Relaxed structures: Fm-3m TiC(100) on Fm-3m TaN(100)

1 cell of TiC(100) on 1 of TaN(100), with [01-1] along [011]; the film is strained by +1.5% and +1.5% in the plane and −0.5% along its normal. The learned potential PET-MAD placed the film on the substrate, for up to three pairs of terminations. DFT then relaxed up to 6 Å on each side of the interface, with the rest of the substrate held and the rest of the film rigid, and the same atoms of each slab alone.

The interface (6 C, 6 N, 6 Ta and 6 Ti atoms), relaxed in r2SCAN+rVV10:
24
Lattice="3.1032 0 0 0 3.1032 0 0 0 38.4" pbc="T T F"
N 2.826 3.003 7.071
Ta 1.272 1.448 7.432
Ta 2.865 3.025 9.358
N 1.314 1.476 9.609
N 2.802 3.011 11.612
Ta 1.259 1.462 11.824
Ta 3.07 0.178 13.799
N 1.508 1.718 14.105
N 2.984 0.097 16.031
Ta 1.417 1.636 16.352
Ta 3.057 0.205 18.436
N 1.51 1.761 18.535
C 3.052 0.205 20.601
Ti 1.496 1.752 20.693
Ti 3.045 0.201 22.807
C 1.493 1.751 22.776
C 3.042 0.199 24.924
Ti 1.49 1.749 24.942
Ti 3.04 0.199 27.08
C 1.489 1.747 27.087
C 3.039 0.196 29.227
Ti 1.489 1.75 29.213
Ti 3.04 0.197 31.287
C 1.489 1.748 31.382

The strained slab of Fm-3m TiC(100) alone (6 C and 6 Ti atoms), relaxed in r2SCAN+rVV10:
12
Lattice="3.1032 0 0 0 3.1032 0 0 0 24" pbc="T T F"
C 3 0.198 6.621
Ti 1.448 1.75 6.709
Ti 3 0.198 8.788
C 1.448 1.75 8.771
C 3 0.198 10.918
Ti 1.448 1.75 10.929
Ti 3 0.2 13.072
C 1.449 1.748 13.079
C 2.999 0.196 15.219
Ti 1.449 1.751 15.206
Ti 3 0.198 17.28
C 1.449 1.748 17.375
